Relaxed structures from a DFT study of Co on Ni's site at the antiphase boundary on (112) in NiAl (Pm-3m)

They can include metastable forms and reference structures, such as a clean host or a free molecule. Learned potentials proposed many of the starting structures, and made any amorphous part.

A guest at one site (Al84CoNi83, net moment 1.6 μB), relaxed in r2SCAN:
168
Lattice="8.1003 0 0 0 9.9208 0 -2.0251 -2.4997 24.6949" pbc="T T T"
Al 2.025 0.835 0.51
Al 6.075 0.837 0.504
Co 2.025 3.316 0.511
Ni 6.075 3.318 0.513
Al 2.025 5.798 0.508
Al 6.075 5.797 0.513
Ni 2.025 8.277 0.513
Ni 6.075 8.278 0.513
Ni 0.003 1.664 1.677
Ni 4.048 1.665 1.677
Al 0.001 4.143 1.679
Al 4.049 4.143 1.679
Ni -0.002 6.626 1.681
Ni 4.053 6.626 1.681
Al 0 9.103 1.679
Al 4.05 9.103 1.679
Ni 6.075 0.027 2.838
Al 2.025 2.486 2.849
Al 6.076 2.493 2.849
Ni 2.025 4.965 2.848
Ni 6.076 4.969 2.849
Al 2.025 7.448 2.848
Al 6.076 7.454 2.849
Ni 2.025 0.003 2.855
Al 0 0.833 4.02
Al 4.051 0.833 4.02
Ni -0.001 3.311 4.018
Ni 4.052 3.31 4.018
Al -0.002 5.795 4.019
Al 4.053 5.795 4.019
Ni 0.001 8.27 4.014
Ni 4.05 8.27 4.013
Ni 2.026 1.664 5.189
Ni 6.076 1.668 5.19
Al 2.025 4.142 5.186
Al 6.076 4.148 5.186
Ni 2.026 6.612 5.181
Ni 6.076 6.63 5.188
Al 2.025 9.101 5.186
Al 6.076 9.109 5.18
Ni 0.001 0.015 6.36
Ni 4.049 0.015 6.36
Al 0.001 2.489 6.365
Al 4.05 2.489 6.365
Ni 0.002 4.976 6.359
Ni 4.05 4.976 6.359
Al 0.002 7.45 6.362
Al 4.049 7.45 6.362
Al 2.025 0.842 7.527
Al 6.075 0.844 7.525
Ni 2.025 3.325 7.511
Ni 6.076 3.328 7.509
Al 2.025 5.804 7.526
Al 6.075 5.806 7.525
Ni 2.025 8.286 7.512
Ni 6.076 8.289 7.507
Al 0.001 -0.844 8.702
Al 4.05 -0.844 8.703
Ni 0.001 1.647 8.733
Ni 4.049 1.647 8.733
Al 0.001 4.116 8.702
Al 4.05 4.116 8.702
Ni 0.002 6.609 8.731
Ni 4.048 6.609 8.731
Ni 2.025 0.048 9.821
Ni 6.075 0.041 9.813
Al 2.025 2.559 9.842
Al 6.075 2.555 9.838
Ni 2.025 5.007 9.816
Ni 6.076 5.003 9.812
Al 2.025 7.519 9.842
Al 6.076 7.515 9.837
Al -0.003 0.668 10.99
Al 4.053 0.668 10.991
Al -0.002 5.629 10.989
Al 4.052 5.629 10.989
Ni -0.002 3.137 11.107
Ni 4.052 3.137 11.107
Ni -0.002 8.098 11.107
Ni 4.053 8.098 11.106
Ni 2.025 -0.66 12.273
Ni 6.074 -0.651 12.272
Ni 2.025 4.302 12.271
Ni 6.075 4.31 12.269
Al 2.025 1.81 12.387
Al 6.075 1.818 12.388
Al 2.025 6.771 12.387
Al 6.075 6.778 12.387
Al 0 -0.075 13.537
Al 4.049 -0.074 13.538
Al 0 4.886 13.536
Al 4.05 4.887 13.536
Ni 0.001 2.439 13.564
Ni 4.049 2.439 13.562
Ni 0.001 7.399 13.563
Ni 4.049 7.4 13.563
Ni 2.025 0.835 14.647
Ni 6.075 0.835 14.645
Ni 2.025 5.794 14.646
Ni 6.075 5.796 14.645
Al 2.025 3.326 14.674
Al 6.074 3.327 14.674
Al 2.025 8.286 14.675
Al 6.075 8.287 14.675
Ni 0 -0.846 15.868
Ni 4.05 -0.846 15.868
Al 0 1.636 15.851
Al 4.05 1.637 15.852
Ni 0 4.112 15.864
Ni 4.05 4.115 15.867
Al 0 6.597 15.851
Al 4.05 6.598 15.852
Al 2.025 -0.009 17.014
Al 6.075 -0.009 17.014
Ni 2.024 2.465 17.016
Ni 6.075 2.465 17.016
Al 2.024 4.951 17.014
Al 6.075 4.952 17.013
Ni 2.024 7.424 17.018
Ni 6.076 7.424 17.018
Al 0 -1.665 18.193
Al 4.05 -1.666 18.193
Ni 0 0.816 18.186
Ni 4.05 0.814 18.188
Al 0 3.296 18.192
Al 4.05 3.295 18.193
Ni -0.001 5.776 18.185
Ni 4.05 5.775 18.189
Ni 2.024 -0.829 19.364
Ni 6.076 -0.829 19.364
Al 2.025 1.648 19.356
Al 6.075 1.648 19.356
Ni 2.024 4.133 19.363
Ni 6.076 4.133 19.363
Al 2.023 6.608 19.359
Al 6.076 6.608 19.359
Al 0 -0.002 20.527
Al 4.05 -0.008 20.527
Ni 0 2.475 20.528
Ni 4.05 2.471 20.526
Al 0 4.959 20.527
Al 4.05 4.951 20.532
Ni 0 7.447 20.536
Ni 4.05 7.43 20.527
Al 2.028 -1.662 21.698
Al 6.072 -1.662 21.698
Ni 2.027 0.819 21.693
Ni 6.073 0.819 21.693
Al 2.025 3.3 21.697
Al 6.075 3.299 21.696
Ni 2.024 5.78 21.698
Ni 6.076 5.78 21.698
Ni 0 -0.834 22.866
Ni 4.05 -0.838 22.865
Al 0 1.645 22.866
Al 4.05 1.638 22.866
Ni 0 4.128 22.859
Ni 4.05 4.104 22.876
Al 0 6.604 22.868
Al 4.05 6.597 22.867
Al 2.025 -0.011 24.035
Al 6.076 -0.011 24.035
Ni 2.023 2.467 24.037
Ni 6.078 2.467 24.037
Al 2.025 4.95 24.036
Al 6.075 4.949 24.036
Ni 2.027 7.425 24.033
Ni 6.073 7.425 24.033

A guest at one site (Al84CoNi83, net moment 1.6 μB), relaxed in r2SCAN:
168
Lattice="8.1003 0 0 0 9.9208 0 -2.0251 -2.4997 24.6949" pbc="T T T"
Al 2.025 0.836 0.508
Al 6.075 0.835 0.509
Ni 2.025 3.318 0.513
Ni 6.075 3.316 0.511
Al 2.026 5.797 0.508
Al 6.075 5.796 0.509
Ni 2.025 8.277 0.511
Ni 6.075 8.276 0.512
Ni 0 1.66 1.677
Ni 4.05 1.658 1.679
Al 0 4.14 1.677
Al 4.051 4.139 1.679
Ni 0 6.619 1.675
Ni 4.051 6.619 1.679
Al 0 9.1 1.677
Al 4.05 9.1 1.679
Ni 2.025 0.005 2.849
Ni 6.076 0.005 2.85
Al 2.026 2.485 2.847
Al 6.075 2.484 2.847
Ni 2.025 4.966 2.848
Ni 6.076 4.965 2.848
Al 2.025 7.445 2.847
Al 6.076 7.445 2.847
Al 0 0.832 4.016
Al 4.051 0.828 4.02
Ni 0 3.309 4.009
Ni 4.051 3.304 4.014
Al 0 5.793 4.015
Al 4.051 5.789 4.019
Ni 0.001 8.272 4.012
Ni 4.051 8.264 4.015
Ni 2.025 1.662 5.188
Ni 6.076 1.661 5.188
Al 2.026 4.142 5.181
Al 6.075 4.142 5.182
Ni 2.025 6.622 5.188
Ni 6.076 6.622 5.189
Al 2.026 9.102 5.184
Al 6.076 9.101 5.184
Ni 0 0.023 6.358
Ni 4.051 0.004 6.361
Al 0 2.49 6.356
Al 4.051 2.48 6.363
Ni 0.001 4.977 6.352
Ni 4.051 4.966 6.36
Al 4.05 7.44 6.367
Al 0.001 7.452 6.356
Al 2.027 0.835 7.524
Al 6.073 0.835 7.524
Ni 2.026 3.319 7.504
Ni 6.075 3.319 7.504
Al 2.027 5.797 7.524
Al 6.074 5.797 7.525
Ni 2.024 8.28 7.509
Ni 6.077 8.279 7.509
Al 4.05 -0.863 8.702
Al 0 -0.841 8.698
Ni 0.001 1.649 8.72
Ni 4.05 1.631 8.734
Al 0.001 4.121 8.69
Al 4.051 4.1 8.703
Ni 0 6.62 8.711
Ni 4.051 6.579 8.747
Ni 2.017 0.033 9.816
Ni 6.083 0.032 9.816
Al 2.029 2.541 9.835
Al 6.072 2.54 9.835
Ni 2.014 4.986 9.816
Ni 6.087 4.985 9.817
Al 2.025 7.508 9.84
Al 6.076 7.508 9.84
Al 4.05 0.634 10.982
Al 0 0.704 10.992
Al 4.051 5.599 10.991
Al 0 5.694 10.978
Ni 4.05 3.107 11.116
Co -0.001 3.234 11.106
Ni 0 8.135 11.097
Ni 4.05 8.068 11.113
Ni 2.034 -0.664 12.277
Ni 6.066 -0.663 12.277
Ni 2.026 4.3 12.27
Ni 6.073 4.3 12.27
Al 2.061 1.801 12.392
Al 6.039 1.801 12.392
Al 2.041 6.772 12.395
Al 6.06 6.772 12.395
Al 0 -0.069 13.531
Al 4.05 -0.066 13.546
Ni 0 2.438 13.505
Al 0 4.903 13.533
Al 4.05 4.892 13.546
Ni 0 7.408 13.55
Ni 4.05 2.449 13.595
Ni 4.05 7.41 13.582
Ni 2.024 0.838 14.651
Ni 6.076 0.838 14.651
Al 2.016 3.331 14.674
Al 6.084 3.331 14.674
Ni 2.024 5.8 14.652
Ni 6.076 5.801 14.652
Al 2.022 8.291 14.68
Al 6.078 8.291 14.68
Al 0 1.654 15.836
Al 0 6.61 15.849
Ni 0 -0.828 15.863
Ni 4.05 -0.845 15.875
Al 4.05 1.638 15.863
Ni -0.001 4.131 15.868
Ni 4.05 4.114 15.872
Al 4.05 6.599 15.86
Al 2.024 -0.003 17.016
Al 6.075 -0.002 17.016
Ni 2.021 2.471 17.017
Ni 6.079 2.472 17.018
Al 2.024 4.957 17.016
Al 6.075 4.957 17.016
Ni 2.025 7.432 17.022
Ni 6.074 7.432 17.022
Al -0.001 -1.657 18.191
Al 4.05 -1.664 18.197
Ni -0.001 0.823 18.181
Ni 4.05 0.816 18.192
Al 0 3.303 18.192
Al 4.05 3.296 18.196
Ni -0.001 5.786 18.191
Ni 4.05 5.773 18.191
Ni 2.025 -0.827 19.364
Ni 6.075 -0.827 19.363
Al 2.024 1.65 19.358
Al 6.076 1.65 19.358
Ni 2.025 4.134 19.365
Ni 6.074 4.134 19.365
Al 2.026 6.61 19.36
Al 6.074 6.61 19.36
Al -0.001 -0.002 20.527
Al 4.05 -0.005 20.531
Ni 0 2.478 20.526
Ni 4.05 2.473 20.529
Al 0 4.957 20.53
Al 4.05 4.955 20.532
Ni 0 7.436 20.523
Ni 4.05 7.435 20.531
Al 2.024 -1.66 21.699
Al 6.076 -1.659 21.699
Ni 2.024 0.821 21.698
Ni 6.075 0.822 21.699
Al 2.025 3.301 21.699
Al 6.075 3.301 21.698
Ni 2.025 5.782 21.699
Ni 6.075 5.782 21.699
Ni 0 -0.835 22.863
Ni 4.05 -0.836 22.866
Al 0 1.646 22.867
Al 4.05 1.644 22.868
Ni 0 4.126 22.864
Ni 4.05 4.124 22.865
Al 0 6.606 22.867
Al 4.05 6.605 22.869
Al 2.024 -0.01 24.036
Al 6.076 -0.01 24.035
Ni 2.025 2.471 24.037
Ni 6.075 2.471 24.036
Al 2.025 4.951 24.036
Al 6.075 4.951 24.035
Ni 2.025 7.431 24.036
Ni 6.076 7.431 24.036

A guest at one site (Al84CoNi83, net moment 1.5 μB), relaxed in r2SCAN:
168
Lattice="8.1003 0 0 0 9.9208 0 -2.0251 -2.4997 24.6949" pbc="T T T"
Al 2.025 0.834 0.508
Al 6.076 0.834 0.509
Ni 2.025 3.313 0.509
Ni 6.075 3.315 0.512
Al 2.025 5.794 0.508
Al 6.075 5.795 0.509
Ni 2.025 8.275 0.512
Ni 6.075 8.275 0.513
Ni 0.001 1.658 1.678
Ni 4.05 1.659 1.677
Al 0.001 4.139 1.678
Al 4.05 4.139 1.678
Ni 0.001 6.618 1.678
Ni 4.05 6.618 1.678
Al 0 9.099 1.678
Al 4.051 9.099 1.678
Ni 2.025 0.005 2.848
Al 2.025 2.484 2.848
Al 6.076 2.483 2.848
Ni 2.025 4.966 2.849
Al 2.026 7.444 2.847
Al 6.076 7.443 2.847
Ni 6.076 0.003 2.85
Ni 6.075 4.964 2.851
Al 0.001 0.83 4.017
Al 4.05 0.831 4.016
Ni 0.001 3.307 4.013
Ni 4.05 3.307 4.012
Al 0.001 5.789 4.019
Al 4.05 5.79 4.019
Ni 0.001 8.266 4.012
Ni 4.05 8.267 4.012
Ni 2.026 1.66 5.193
Ni 6.076 1.656 5.189
Al 2.026 4.143 5.182
Al 6.076 4.137 5.187
Ni 2.026 6.632 5.195
Ni 6.076 6.617 5.189
Al 2.025 9.104 5.18
Al 6.076 9.098 5.182
Ni 0 0.008 6.353
Ni 4.051 0.008 6.352
Al 0.001 2.483 6.361
Al 4.05 2.483 6.361
Ni 0 4.968 6.357
Ni 4.051 4.968 6.357
Al -0.002 7.442 6.36
Al 4.053 7.442 6.36
Al 2.026 0.834 7.533
Al 6.076 0.83 7.523
Ni 2.026 3.322 7.506
Ni 6.076 3.301 7.519
Al 2.025 5.794 7.523
Al 6.075 5.789 7.523
Ni 2.026 8.282 7.504
Ni 6.076 8.277 7.509
Al 0.002 -0.85 8.699
Al 4.049 -0.85 8.698
Ni 0 1.641 8.729
Ni 4.051 1.641 8.729
Al -0.001 4.109 8.703
Al 4.052 4.11 8.702
Ni -0.006 6.596 8.723
Ni 4.057 6.596 8.723
Ni 6.075 0.028 9.812
Al 2.026 2.54 9.835
Al 6.075 2.549 9.847
Ni 2.025 4.985 9.814
Ni 6.075 5 9.818
Al 2.025 7.482 9.822
Al 6.076 7.508 9.84
Co 2.025 0.005 9.852
Al -0.016 0.682 10.993
Al 4.066 0.682 10.993
Al 0.001 5.639 10.989
Al 4.049 5.639 10.989
Ni 0.001 3.15 11.106
Ni 4.049 3.15 11.107
Ni 0.015 8.119 11.089
Ni 4.035 8.119 11.09
Ni 2.025 -0.637 12.276
Ni 6.075 -0.646 12.275
Ni 2.024 4.321 12.275
Ni 6.075 4.316 12.274
Al 2.025 1.824 12.383
Al 6.075 1.826 12.399
Al 2.025 6.794 12.386
Al 6.075 6.784 12.387
Al 0.001 -0.067 13.541
Al 4.049 -0.067 13.541
Al -0.001 4.892 13.538
Al 4.05 4.892 13.537
Ni 0.001 2.445 13.568
Ni 4.049 2.445 13.568
Ni -0.003 7.404 13.559
Ni 4.053 7.404 13.558
Ni 2.025 0.846 14.649
Ni 2.025 5.808 14.641
Ni 6.075 5.8 14.647
Ni 6.075 0.838 14.651
Al 2.025 3.335 14.675
Al 6.075 3.332 14.68
Al 2.025 8.296 14.675
Al 6.075 8.292 14.676
Al 0 6.605 15.85
Al 4.05 6.605 15.85
Ni -0.002 -0.839 15.87
Ni 4.051 -0.839 15.87
Al 0 1.644 15.855
Al 4.05 1.644 15.855
Ni -0.002 4.121 15.868
Ni 4.051 4.121 15.868
Al 2.025 -0.003 17.015
Al 6.075 -0.004 17.017
Ni 2.025 2.471 17.018
Ni 6.075 2.468 17.022
Al 2.025 4.958 17.012
Al 6.075 4.957 17.015
Ni 2.025 7.43 17.014
Ni 6.075 7.431 17.019
Al 0 -1.662 18.194
Al 4.049 -1.662 18.194
Ni -0.001 0.819 18.19
Ni 4.05 0.819 18.19
Al 0 3.299 18.194
Al 4.05 3.299 18.194
Ni -0.001 5.778 18.185
Ni 4.049 5.778 18.186
Ni 2.025 -0.825 19.364
Ni 6.075 -0.827 19.365
Al 2.025 1.65 19.358
Al 6.075 1.65 19.36
Ni 2.025 4.133 19.362
Ni 6.075 4.135 19.364
Al 2.024 6.611 19.357
Al 6.075 6.611 19.358
Al 0 -0.004 20.53
Al 4.05 -0.004 20.53
Ni 0 2.476 20.527
Ni 4.05 2.476 20.527
Al 0 4.957 20.529
Al 4.049 4.957 20.529
Ni 0 7.436 20.528
Ni 4.05 7.436 20.528
Al 2.025 -1.66 21.698
Al 6.075 -1.66 21.699
Ni 2.025 0.822 21.7
Ni 6.075 0.821 21.699
Al 2.025 3.301 21.698
Al 6.075 3.301 21.698
Ni 2.025 5.782 21.699
Ni 6.075 5.782 21.698
Ni 0 -0.836 22.865
Ni 4.05 -0.836 22.865
Al 0 1.644 22.867
Al 4.05 1.645 22.868
Ni 0 4.124 22.863
Ni 4.05 4.124 22.864
Al 0 6.604 22.868
Al 4.05 6.605 22.868
Al 2.026 -0.011 24.036
Al 6.075 -0.011 24.036
Ni 2.025 2.469 24.035
Ni 6.075 2.469 24.036
Al 2.025 4.95 24.036
Al 6.075 4.95 24.036
Ni 2.025 7.431 24.036
Ni 6.075 7.43 24.035

A guest at one site (Al84CoNi83, net moment 1.5 μB), relaxed in r2SCAN:
168
Lattice="8.1003 0 0 0 9.9208 0 -2.0251 -2.4997 24.6949" pbc="T T T"
Al 2.025 0.835 0.509
Al 6.075 0.835 0.509
Ni 2.024 3.316 0.511
Ni 6.075 3.316 0.511
Al 2.025 5.796 0.509
Al 6.076 5.796 0.509
Ni 2.024 8.275 0.513
Ni 6.076 8.275 0.513
Ni 0 1.66 1.676
Ni 4.051 1.658 1.679
Al 0 4.141 1.677
Al 4.05 4.14 1.679
Ni 0 6.621 1.678
Ni 4.05 6.618 1.681
Al 0 9.1 1.679
Al 4.05 9.099 1.679
Ni 2.025 0.006 2.85
Al 2.026 2.486 2.845
Al 6.076 2.486 2.845
Ni 2.025 4.967 2.85
Ni 6.076 4.967 2.85
Al 2.024 7.445 2.849
Al 6.077 7.445 2.849
Ni 6.076 0.005 2.85
Al 0 0.835 4.015
Al 4.05 0.827 4.017
Ni 0 3.309 4.013
Ni 4.051 3.304 4.011
Al 0 5.795 4.017
Al 4.051 5.787 4.024
Ni 0 8.283 4.025
Ni 4.051 8.262 4.013
Ni 2.028 1.659 5.182
Ni 6.073 1.66 5.182
Al 2.026 4.141 5.183
Al 6.075 4.141 5.183
Ni 2.025 6.622 5.19
Ni 6.077 6.621 5.19
Al 2.03 9.1 5.183
Al 6.071 9.1 5.183
Ni 0.001 0.009 6.355
Ni 4.051 0.008 6.361
Al 0 2.485 6.357
Al 4.051 2.478 6.362
Ni 4.051 4.949 6.373
Ni 0 4.976 6.353
Al 0.001 7.443 6.363
Al 4.051 7.436 6.362
Al 2.025 0.834 7.524
Al 6.076 0.834 7.524
Ni 2.022 3.314 7.511
Ni 6.08 3.313 7.51
Al 2.026 5.794 7.526
Al 6.075 5.794 7.527
Ni 2.028 8.274 7.505
Ni 6.073 8.274 7.505
Al 4.051 -0.852 8.7
Al 0 -0.846 8.699
Co 0 1.644 8.702
Ni 4.05 1.641 8.731
Al 0 4.111 8.702
Al 4.05 4.107 8.708
Ni 0 6.603 8.729
Ni 4.05 6.599 8.732
Ni 2.024 0.035 9.815
Ni 6.077 0.034 9.815
Al 2.018 2.545 9.837
Al 6.083 2.545 9.837
Ni 2.026 4.999 9.82
Ni 6.074 4.998 9.82
Al 2.024 7.509 9.837
Al 6.077 7.508 9.837
Al 0 0.675 10.976
Al 4.05 0.671 10.991
Al 0 5.63 10.99
Al 4.05 5.631 10.993
Ni 0 3.142 11.104
Ni 4.05 3.136 11.099
Ni 0 8.099 11.107
Ni 4.051 8.109 11.092
Ni 2.028 -0.651 12.276
Ni 6.073 -0.651 12.276
Ni 2.029 4.311 12.277
Ni 6.071 4.312 12.277
Al 2.023 1.82 12.39
Al 6.077 1.82 12.39
Al 2.024 6.78 12.389
Al 6.076 6.78 12.389
Al 0 -0.064 13.534
Al 4.05 -0.065 13.541
Al 0 4.893 13.538
Al 4.05 4.895 13.542
Ni 0 2.449 13.568
Ni 4.05 2.448 13.563
Ni 0 7.409 13.564
Ni 4.05 7.408 13.56
Ni 2.025 0.842 14.648
Ni 6.075 0.842 14.647
Ni 2.025 5.803 14.647
Ni 6.074 5.804 14.647
Al 2.025 3.334 14.677
Al 6.074 3.334 14.677
Al 2.025 8.294 14.676
Al 6.075 8.294 14.676
Ni 0 -0.84 15.867
Ni 4.05 -0.838 15.87
Al 0 1.643 15.853
Al 4.05 1.644 15.852
Ni 0 4.12 15.87
Ni 4.05 4.12 15.872
Al 0 6.604 15.852
Al 4.05 6.605 15.851
Al 2.024 -0.004 17.015
Al 6.075 -0.004 17.015
Ni 2.025 2.47 17.019
Ni 6.074 2.47 17.019
Al 2.025 4.956 17.015
Al 6.075 4.956 17.015
Ni 2.025 7.43 17.017
Ni 6.074 7.429 17.016
Al -0.001 -1.661 18.193
Al 4.05 -1.661 18.194
Ni -0.001 0.82 18.188
Ni 4.05 0.82 18.188
Al 0 3.299 18.194
Al 4.05 3.3 18.195
Ni -0.001 5.778 18.187
Ni 4.05 5.78 18.187
Ni 2.024 -0.826 19.364
Ni 6.075 -0.825 19.365
Al 2.025 1.651 19.359
Al 6.075 1.651 19.359
Ni 2.024 4.135 19.365
Ni 6.075 4.135 19.365
Al 2.025 6.611 19.358
Al 6.075 6.611 19.358
Al 0 -0.004 20.529
Al 4.05 -0.003 20.529
Ni 0 2.476 20.528
Ni 4.05 2.476 20.528
Al 0 4.957 20.529
Al 4.05 4.957 20.529
Ni 0 7.436 20.528
Ni 4.05 7.436 20.527
Al 2.025 -1.659 21.699
Al 6.075 -1.66 21.698
Ni 2.024 0.821 21.699
Ni 6.075 0.822 21.7
Al 2.025 3.301 21.699
Al 6.075 3.302 21.698
Ni 2.025 5.783 21.699
Ni 6.075 5.782 21.699
Ni 0 -0.836 22.864
Ni 4.05 -0.836 22.864
Al 0.001 1.645 22.868
Al 4.049 1.644 22.867
Ni 0 4.124 22.864
Ni 4.05 4.124 22.864
Al 0 6.605 22.868
Al 4.05 6.605 22.868
Al 2.025 -0.01 24.036
Al 6.075 -0.011 24.035
Ni 2.025 2.47 24.036
Ni 6.075 2.467 24.032
Al 6.075 4.95 24.036
Al 2.025 4.95 24.037
Ni 2.025 7.43 24.036
Ni 6.075 7.43 24.035

A guest at one site (Al84CoNi83, net moment 1.5 μB), relaxed in r2SCAN:
168
Lattice="8.1003 0 0 0 9.9208 0 -2.0251 -2.4997 24.6949" pbc="T T T"
Al 2.025 0.838 0.509
Al 6.075 0.838 0.509
Ni 2.027 3.321 0.511
Ni 6.072 3.322 0.511
Al 2.026 5.798 0.51
Al 6.074 5.799 0.51
Ni 2.023 8.283 0.515
Ni 6.077 8.283 0.515
Ni 0 1.68 1.667
Ni 4.05 1.657 1.683
Al 0 4.148 1.68
Al 4.05 4.142 1.679
Ni 0 6.623 1.677
Ni 4.05 6.619 1.677
Al 0 9.109 1.68
Al 4.05 9.103 1.679
Al 2.025 2.487 2.849
Al 6.076 2.487 2.849
Al 2.023 7.448 2.848
Al 6.078 7.448 2.848
Ni 2.026 0.008 2.851
Ni 6.075 0.008 2.85
Ni 2.023 4.969 2.855
Ni 6.077 4.969 2.855
Al 0 0.837 4.016
Al 4.05 0.83 4.021
Ni 0 3.313 4.014
Ni 4.051 3.309 4.012
Al 0 5.797 4.021
Al 4.05 5.791 4.021
Ni 0 8.274 4.013
Ni 4.051 8.258 4.004
Ni 2.026 1.665 5.19
Ni 6.075 1.665 5.19
Al 2.026 4.145 5.186
Al 6.075 4.145 5.186
Ni 2.026 6.626 5.19
Ni 6.075 6.627 5.189
Al 2.027 9.106 5.183
Al 6.074 9.106 5.183
Ni 0 0.017 6.358
Ni 4.051 0.016 6.361
Al 0 2.49 6.363
Al 4.05 2.49 6.364
Ni 0 4.978 6.359
Ni 4.051 4.976 6.361
Al 0 7.452 6.363
Al 4.051 7.451 6.363
Al 2.026 0.844 7.526
Al 6.075 0.844 7.526
Ni 2.026 3.327 7.511
Ni 6.075 3.327 7.511
Al 2.025 5.805 7.526
Al 6.076 5.805 7.526
Ni 2.026 8.288 7.509
Ni 6.075 8.289 7.509
Al 0 -0.844 8.701
Al 4.051 -0.844 8.703
Ni 0 1.647 8.732
Ni 4.05 1.649 8.735
Al 0 4.116 8.702
Al 4.051 4.117 8.703
Ni 0 6.608 8.731
Ni 4.05 6.608 8.732
Ni 2.025 0.044 9.815
Ni 6.076 0.044 9.814
Al 2.025 2.557 9.841
Al 6.076 2.557 9.841
Ni 2.025 5.004 9.814
Ni 6.075 5.005 9.814
Al 2.025 7.517 9.839
Al 6.076 7.517 9.84
Al 0 0.668 10.99
Al 4.05 0.667 10.99
Al 0 5.629 10.989
Al 4.05 5.628 10.989
Ni 0.001 3.137 11.107
Ni 4.05 3.136 11.106
Ni 0.001 8.097 11.107
Ni 4.05 8.097 11.106
Ni 2.025 -0.655 12.271
Ni 6.075 -0.655 12.27
Ni 2.025 4.306 12.27
Ni 6.075 4.305 12.269
Al 2.025 1.813 12.387
Al 6.075 1.813 12.388
Al 2.025 6.774 12.386
Al 6.075 6.774 12.387
Al -0.001 -0.076 13.537
Al 4.05 -0.075 13.537
Al -0.001 4.884 13.536
Al 4.051 4.885 13.536
Ni 0 2.437 13.563
Ni 4.05 2.438 13.563
Ni 0 7.397 13.563
Ni 4.05 7.398 13.562
Ni 2.025 0.833 14.645
Ni 6.075 0.833 14.646
Ni 2.025 5.792 14.642
Ni 6.075 5.794 14.645
Al 2.025 3.325 14.674
Al 6.075 3.325 14.675
Al 2.025 8.285 14.674
Al 6.075 8.286 14.675
Ni 0.001 -0.847 15.868
Ni 4.049 -0.847 15.868
Al 0 1.637 15.851
Al 4.05 1.637 15.851
Ni 0 4.115 15.866
Ni 4.049 4.115 15.866
Al 0 6.597 15.851
Al 4.05 6.598 15.851
Al 2.025 -0.009 17.014
Al 6.075 -0.01 17.014
Ni 2.025 2.465 17.016
Ni 6.075 2.464 17.018
Al 2.025 4.952 17.013
Al 6.075 4.951 17.014
Ni 2.025 7.425 17.016
Ni 6.075 7.424 17.019
Al 0.001 -1.665 18.194
Al 4.048 -1.665 18.193
Ni 0 0.815 18.188
Ni 4.049 0.815 18.187
Al 0 3.296 18.191
Al 4.05 3.296 18.191
Ni 0.001 5.777 18.187
Ni 4.049 5.777 18.187
Ni 2.025 -0.816 19.372
Ni 6.075 -0.832 19.364
Al 6.075 1.645 19.356
Al 2.025 1.651 19.356
Ni 2.025 4.133 19.365
Ni 6.075 4.129 19.363
Al 2.025 6.612 19.356
Al 6.075 6.605 19.361
Al -0.003 -0.007 20.529
Al 4.052 -0.007 20.529
Ni -0.002 2.473 20.522
Ni 4.052 2.473 20.522
Al -0.001 4.954 20.528
Al 4.05 4.954 20.528
Ni 0.001 7.434 20.526
Ni 4.049 7.434 20.526
Al 2.025 -1.661 21.698
Al 6.075 -1.668 21.697
Ni 2.025 0.822 21.7
Ni 6.075 0.819 21.699
Al 2.025 3.3 21.698
Al 6.075 3.294 21.697
Ni 2.025 5.785 21.694
Ni 6.075 5.761 21.71
Ni -0.002 -0.842 22.861
Ni 4.053 -0.842 22.862
Al 0.001 1.643 22.867
Al 4.049 1.643 22.867
Ni 0.003 4.12 22.866
Ni 4.048 4.12 22.866
Al 0 6.603 22.868
Al 4.05 6.604 22.868
Al 2.025 -0.01 24.036
Al 6.075 -0.009 24.031
Co 2.025 2.471 24.036
Ni 6.075 2.471 24.036
Al 2.025 4.952 24.036
Al 6.075 4.951 24.04
Ni 2.025 7.431 24.036
Ni 6.075 7.431 24.036
